Relaxed structures: Pnma Co2Si(100) on Im-3m W(100)

2 cells of Co2Si(100) on 5 of W(100), with [010] along [02-1]; the film is strained by +1.2% and −3.5% in the plane and +1.3% along its normal. The learned potential PET-MAD placed the film on the substrate, for up to three pairs of terminations. DFT then relaxed up to 6 Å on each side of the interface, with the rest of the substrate held and the rest of the film rigid, and the same atoms of each slab alone.

The interface (40 Co, 20 Si and 40 W atoms), relaxed in r2SCAN+rVV10:
100
Lattice="3.1589 6.3177 0 -6.3177 3.1589 0 0 0 38.4" pbc="T T F"
W -1.573 1.579 7.492
W -4.732 4.738 7.492
W -1.573 4.738 7.492
W 1.586 4.738 7.492
W -1.573 7.897 7.492
W -6.315 3.159 8.887
W -3.156 3.159 8.887
W 0.002 3.159 8.887
W -3.156 6.318 8.887
W 0.002 6.318 8.887
W -1.579 1.58 10.538
W -4.738 4.738 10.538
W -1.579 4.738 10.538
W 1.58 4.738 10.538
W -1.579 7.897 10.538
W 0 0 12.081
W -3.159 3.159 12.081
W 0 3.159 12.081
W -3.159 6.318 12.081
W 0 6.318 12.081
W -1.58 1.578 13.668
W -4.735 4.738 13.673
W -1.58 4.739 13.665
W 1.582 4.741 13.674
W -1.581 7.899 13.674
W 0.003 3.151 15.237
W -6.309 3.163 15.267
W -3.158 3.151 15.258
W -3.161 6.334 15.259
W -0.005 6.318 15.258
W -1.592 1.543 16.8
W -1.584 4.74 16.817
W -4.705 4.739 16.871
W 1.589 4.765 16.857
W -1.586 7.921 16.857
W -0.061 3.139 18.291
W -3.047 3.109 18.445
W -6.262 3.2 18.426
W -0.153 6.329 18.457
W -3.141 6.371 18.478
Co -1.395 1.536 19.565
Co 1.166 4.689 19.57
Co -1.79 8.017 19.822
Co -3.78 4.706 19.974
Co -1.301 3.78 20.51
Si 0.661 2.655 20.788
Si -1.82 5.881 20.804
Si 2.399 5.91 20.909
Co 0.183 6.733 20.864
Si -3.145 2.65 21.172
Co -3.692 6.879 21.367
Co -5.226 3.677 21.512
Co -1.105 1.656 21.993
Co 0.49 4.728 22.023
Co -3.026 4.613 22.361
Co -1.516 7.687 22.377
Co 1.064 2.502 23.061
Co 2.652 5.662 23.108
Si -1.03 3.572 23.184
Si 0.574 6.689 23.22
Si -3.364 6.689 23.649
Si -4.95 3.541 23.726
Co -2.901 2.511 23.78
Co -1.306 5.674 23.843
Co -0.716 1.429 24.417
Co 0.869 4.568 24.423
Co -3.451 4.772 24.834
Co -1.879 7.919 24.845
Co -1.273 3.68 25.47
Co 0.306 6.838 25.47
Si 0.804 2.635 25.609
Si 2.383 5.794 25.609
Si -3.145 2.639 26.092
Si -1.566 5.798 26.092
Co -5.223 3.676 26.246
Co -3.644 6.834 26.246
Co -1.062 1.596 26.845
Co 0.517 4.755 26.845
Co -3.079 4.58 27.255
Co -1.5 7.739 27.255
Co 1.086 2.496 27.896
Co 2.666 5.654 27.896
Si -0.994 3.537 27.966
Si 0.586 6.695 27.966
Co -2.868 2.499 28.594
Si -4.97 3.551 28.554
Co -1.288 5.658 28.594
Si -3.39 6.71 28.554
Co -0.735 1.433 29.287
Co 0.845 4.591 29.287
Co -3.375 4.727 29.682
Co -1.796 7.886 29.682
Co -1.273 3.678 30.208
Co 0.306 6.837 30.208
Si 0.842 2.618 30.319
Si 2.421 5.777 30.319
Si -3.203 2.67 30.834
Si -1.624 5.829 30.834
Co -5.205 3.668 30.953
Co -3.625 6.827 30.953

The strained slab of Pnma Co2Si(100) alone (40 Co and 20 Si atoms), relaxed in r2SCAN+rVV10:
60
Lattice="3.1589 6.3177 0 -6.3177 3.1589 0 0 0 25.6" pbc="T T F"
Co -1.013 1.578 7.229
Co 0.566 4.737 7.229
Co -3.509 4.8 7.485
Co -1.93 7.959 7.485
Si 0.801 2.646 8.061
Si 2.38 5.804 8.061
Si -3.243 2.693 8.221
Si -1.663 5.852 8.222
Co -1.278 3.685 8.349
Co 0.302 6.844 8.349
Co -5.267 3.705 8.826
Co -3.687 6.864 8.826
Co -1.07 1.606 9.509
Co 0.509 4.765 9.509
Co -3.076 4.584 9.821
Co -1.496 7.743 9.821
Co 1.066 2.512 10.462
Co 2.646 5.671 10.462
Si -1.017 3.554 10.664
Si 0.562 6.713 10.664
Si -4.939 3.541 11.071
Si -3.36 6.7 11.071
Co -2.896 2.52 11.27
Co -1.317 5.679 11.27
Co -0.692 1.416 11.871
Co 0.888 4.575 11.871
Co -3.474 4.782 12.275
Co -1.895 7.941 12.275
Co -1.278 3.688 12.915
Co 0.301 6.847 12.915
Si 0.799 2.644 13.055
Si 2.378 5.803 13.055
Si -3.15 2.648 13.538
Si -1.571 5.807 13.538
Co -5.229 3.684 13.691
Co -3.649 6.843 13.691
Co -1.067 1.604 14.291
Co 0.512 4.763 14.291
Co -3.084 4.588 14.7
Co -1.505 7.747 14.7
Co 1.081 2.504 15.342
Co 2.661 5.663 15.342
Si -0.999 3.545 15.412
Si 0.581 6.704 15.412
Co -2.873 2.507 16.04
Si -4.975 3.559 16
Co -1.293 5.666 16.04
Si -3.395 6.718 16
Co -0.74 1.441 16.732
Co 0.84 4.6 16.732
Co -3.38 4.735 17.128
Co -1.801 7.894 17.128
Co -1.279 3.687 17.653
Co 0.301 6.845 17.653
Si 0.837 2.627 17.765
Si 2.416 5.785 17.765
Si -3.208 2.678 18.279
Si -1.629 5.837 18.279
Co -5.21 3.677 18.398
Co -3.63 6.836 18.398

The interface (40 Co, 20 Si and 40 W atoms), relaxed in r2SCAN+rVV10:
100
Lattice="3.1589 6.3177 0 -6.3177 3.1589 0 0 0 38.4" pbc="T T F"
W -1.573 1.579 7.343
W -4.732 4.738 7.343
W -1.573 4.738 7.343
W 1.586 4.738 7.343
W -1.573 7.897 7.343
W -6.315 3.159 8.738
W -3.156 3.159 8.738
W 0.002 3.159 8.738
W -3.156 6.318 8.738
W 0.002 6.318 8.738
W -1.579 1.58 10.388
W -4.738 4.738 10.388
W -1.579 4.738 10.388
W 1.58 4.738 10.388
W -1.579 7.897 10.388
W 0 0 11.932
W -3.159 3.159 11.932
W 0 3.159 11.932
W -3.159 6.318 11.932
W 0 6.318 11.932
W -1.577 1.576 13.524
W -4.731 4.737 13.519
W -1.577 4.736 13.524
W 1.582 4.742 13.515
W -1.575 7.897 13.523
W -0.012 3.146 15.111
W -6.308 3.162 15.079
W -3.144 3.151 15.12
W -3.157 6.324 15.09
W 0 6.312 15.124
W 1.59 4.749 16.648
W -1.589 1.583 16.732
W -4.725 4.733 16.679
W -1.597 4.744 16.7
W -1.545 7.886 16.679
W -6.27 3.195 18.147
W -3.261 6.417 18.216
W -3.089 3.213 18.286
W 0.001 6.095 18.295
W 0.081 3.167 18.403
Co -1.374 8.052 19.388
Co -2.099 4.989 19.611
Co -1.651 0.945 19.787
Si -4.457 6.047 20.409
Co -0.066 4.104 20.491
Si -2.917 9.286 20.606
Si -1.931 2.936 20.815
Si -0.388 6.235 20.873
Co -4.027 3.907 20.99
Co -2.59 7.066 21.113
Co 0.068 1.902 21.583
Co 1.667 5.138 21.663
Co -3.449 1.744 22.009
Co -1.908 4.88 22.067
Co -4.114 5.934 22.673
Si 1.741 7.016 22.85
Co -2.493 9.106 22.752
Si 0.168 3.824 22.865
Si -3.777 3.845 23.305
Co -0.148 5.97 23.438
Si -2.225 6.974 23.352
Co -1.724 2.806 23.455
Co 0.453 1.709 24.056
Co 2.034 4.855 24.058
Co -2.29 5.055 24.505
Co -0.718 8.228 24.477
Co -0.108 3.967 25.114
Co 1.465 7.125 25.108
Si -4.359 6.089 25.25
Si -2.78 9.248 25.25
Si -1.99 2.929 25.743
Si -0.411 6.088 25.743
Co -4.067 3.974 25.884
Co -2.488 7.133 25.884
Co 0.093 1.89 26.476
Co 1.672 5.049 26.476
Co -1.933 4.876 26.904
Co -0.353 8.035 26.904
Co -4.084 5.953 27.541
Co -2.504 9.112 27.541
Si 0.152 3.835 27.597
Si 1.732 6.994 27.597
Co -1.708 2.791 28.246
Si -3.787 3.83 28.179
Co -0.129 5.95 28.246
Si -2.207 6.989 28.179
Co 0.452 1.711 28.88
Co 2.032 4.87 28.88
Co -2.223 5.023 29.352
Co -0.643 8.181 29.352
Co -0.118 3.971 29.846
Co 1.462 7.13 29.846
Si -4.393 6.109 30.18
Si -2.813 9.268 30.18
Si -2.01 2.944 30.566
Co -4.053 3.965 30.581
Si -0.431 6.103 30.566
Co -2.474 7.124 30.581
Co 0.044 1.915 31.131
Co 1.623 5.074 31.131

The strained slab of Pnma Co2Si(100) alone (40 Co and 20 Si atoms), relaxed in r2SCAN+rVV10:
60
Lattice="3.1589 6.3177 0 -6.3177 3.1589 0 0 0 25.6" pbc="T T F"
Co -2.336 5.08 7.138
Co -0.757 8.237 7.138
Co -0.107 3.964 7.699
Si -4.369 6.096 7.682
Co 1.473 7.124 7.699
Si -2.79 9.254 7.682
Si -2.009 2.942 8.115
Si -0.429 6.1 8.117
Co -4.035 3.954 8.463
Co -2.455 7.113 8.463
Co 0.176 1.849 8.906
Co 1.755 5.008 8.906
Co -1.906 4.864 9.406
Co -0.326 8.023 9.406
Co -4.072 5.947 10.02
Co -2.493 9.106 10.02
Si 0.167 3.828 10.088
Si 1.746 6.987 10.088
Si -3.791 3.833 10.704
Si -2.212 6.992 10.705
Co -1.716 2.795 10.759
Co -0.136 5.954 10.759
Co 0.457 1.708 11.345
Co 2.037 4.866 11.346
Co -2.277 5.051 11.826
Co -0.698 8.21 11.826
Co -0.092 3.957 12.39
Co 1.487 7.115 12.39
Si -4.347 6.083 12.559
Si -2.768 9.242 12.559
Si -1.978 2.924 13.052
Si -0.398 6.083 13.052
Co -4.055 3.969 13.192
Co -2.476 7.128 13.192
Co 0.105 1.885 13.785
Co 1.685 5.044 13.785
Co -1.92 4.871 14.212
Co -0.341 8.03 14.212
Co -4.072 5.948 14.85
Co -2.492 9.107 14.85
Si 0.164 3.83 14.905
Si 1.744 6.989 14.905
Si -3.774 3.825 15.487
Si -2.195 6.984 15.487
Co -1.696 2.786 15.555
Co -0.117 5.945 15.555
Co 0.464 1.706 16.189
Co 2.044 4.865 16.189
Co -2.211 5.017 16.661
Co -0.631 8.176 16.661
Co -0.106 3.966 17.154
Co 1.474 7.125 17.154
Si -4.381 6.104 17.489
Si -2.801 9.263 17.489
Si -1.998 2.939 17.875
Co -4.041 3.96 17.889
Si -0.419 6.098 17.875
Co -2.462 7.119 17.889
Co 0.056 1.91 18.44
Co 1.635 5.069 18.44

The interface (40 Co, 20 Si and 40 W atoms), relaxed in r2SCAN+rVV10:
100
Lattice="3.1589 6.3177 0 -6.3177 3.1589 0 0 0 38.4" pbc="T T F"
W -1.573 1.579 7.402
W -4.732 4.738 7.402
W -1.573 4.738 7.402
W 1.586 4.738 7.402
W -1.573 7.897 7.402
W -6.315 3.159 8.796
W -3.156 3.159 8.796
W 0.002 3.159 8.796
W -3.156 6.318 8.796
W 0.002 6.318 8.796
W -1.579 1.58 10.447
W -4.738 4.738 10.447
W -1.579 4.738 10.447
W 1.58 4.738 10.447
W -1.579 7.897 10.447
W 0 0 11.991
W -3.159 3.159 11.991
W 0 3.159 11.991
W -3.159 6.318 11.991
W 0 6.318 11.991
W -1.584 1.574 13.587
W -4.736 4.737 13.588
W -1.581 4.738 13.581
W 1.569 4.743 13.578
W -1.587 7.905 13.592
W -3.154 3.141 15.144
W -0.004 3.144 15.145
W 0 0 15.178
W -3.168 6.337 15.173
W -0.026 6.329 15.162
W -4.69 4.691 16.747
W -1.577 4.733 16.7
W 1.524 4.798 16.69
W -1.587 1.562 16.777
W -1.585 7.928 16.807
W 0.186 2.992 18.269
W -2.973 3.235 18.273
W -0.186 6.168 18.331
W -3.395 6.546 18.276
W 3.046 6.282 18.504
Co -1.185 8.252 19.62
Si -2.044 1.105 19.927
Si -4.633 4.35 19.89
Co -2.593 5.237 19.953
Si -0.702 4.247 20.123
Co 1.401 5.095 20.282
Co -0.24 2.091 20.605
Si -2.871 7.334 20.672
Co -2.495 3.048 21.081
Co -0.714 6.309 21.132
Co -5.871 3.026 21.483
Co -4.376 5.991 21.559
Co 1.38 7.184 22.199
Co -0.187 3.993 22.255
Si -2.263 5.024 22.326
Si -0.723 8.216 22.382
Si 1.708 5.034 22.653
Si 0.093 1.882 22.883
Co -4.157 4.019 22.994
Co -2.577 7.166 22.96
Co -1.996 2.929 23.571
Co -0.39 6.081 23.581
Co -4.734 6.303 23.996
Co -3.183 9.413 23.974
Co -2.551 5.183 24.612
Co -0.977 8.335 24.641
Si -0.487 4.152 24.759
Si 1.097 7.306 24.751
Si -4.437 4.146 25.244
Si -2.858 7.305 25.244
Co -0.197 2.032 25.384
Co 1.383 5.191 25.384
Co -2.368 3.114 26.012
Co -0.789 6.273 26.012
Co -4.347 6.076 26.399
Co -2.767 9.235 26.399
Co -0.224 4.016 27.031
Co 1.355 7.175 27.031
Si -2.281 5.045 27.198
Si -0.702 8.204 27.198
Si 0.08 1.889 27.623
Si 1.66 5.048 27.623
Co -4.156 4.007 27.832
Co -2.577 7.166 27.832
Co -1.983 2.921 28.457
Co -0.403 6.08 28.457
Co -4.717 6.263 28.767
Co -3.137 9.422 28.767
Co -2.602 5.207 29.458
Co -1.023 8.366 29.458
Co -0.183 2.024 29.962
Si -0.574 4.193 29.968
Co 1.396 5.183 29.962
Si 1.006 7.352 29.968
Si -4.415 4.14 30.214
Si -2.836 7.299 30.214
Co -2.387 3.125 30.779
Co -0.808 6.284 30.779
Co -4.673 6.244 31.041
Co -3.094 9.403 31.041

The strained slab of Pnma Co2Si(100) alone (40 Co and 20 Si atoms), relaxed in r2SCAN+rVV10:
60
Lattice="3.1589 6.3177 0 -6.3177 3.1589 0 0 0 25.6" pbc="T T F"
Co -2.597 5.197 7.24
Co -1.017 8.356 7.24
Si -0.604 4.2 7.326
Si 0.976 7.359 7.326
Si -4.447 4.148 7.831
Si -2.868 7.307 7.831
Co -0.239 2.044 7.98
Co 1.34 5.203 7.979
Co -2.335 3.092 8.478
Co -0.755 6.25 8.478
Co -4.444 6.12 8.872
Co -2.865 9.279 8.872
Co -0.273 4.035 9.577
Si -2.374 5.086 9.605
Co 1.307 7.194 9.577
Si -0.795 8.245 9.605
Si 0.024 1.912 10.214
Si 1.604 5.071 10.213
Co -4.222 4.035 10.288
Co -2.642 7.194 10.288
Co -2.045 2.947 10.904
Co -0.466 6.106 10.904
Co 1.533 3.132 11.332
Co 3.113 6.291 11.332
Co -2.605 5.199 11.917
Co -1.026 8.358 11.917
Si -0.543 4.171 12.093
Si 1.036 7.33 12.093
Si -4.487 4.164 12.575
Si -2.907 7.323 12.575
Co -0.246 2.05 12.716
Co 1.333 5.209 12.716
Co -2.418 3.132 13.343
Co -0.838 6.291 13.343
Co -4.396 6.094 13.73
Co -2.817 9.253 13.73
Co -0.273 4.034 14.362
Co 1.306 7.193 14.362
Si -2.331 5.063 14.529
Si -0.751 8.222 14.529
Si 0.031 1.908 14.954
Si 1.61 5.066 14.954
Co -4.206 4.025 15.163
Co -2.626 7.184 15.163
Co -2.032 2.94 15.789
Co -0.453 6.098 15.789
Co 1.551 3.123 16.098
Co 3.131 6.282 16.098
Co -2.652 5.225 16.789
Co -1.072 8.384 16.789
Co -0.233 2.042 17.293
Si -0.623 4.211 17.3
Co 1.347 5.201 17.293
Si 0.956 7.37 17.3
Si -4.465 4.159 17.546
Si -2.885 7.317 17.546
Co -2.437 3.144 18.11
Co -0.857 6.302 18.11
Co -4.722 6.262 18.373
Co -3.143 9.421 18.373
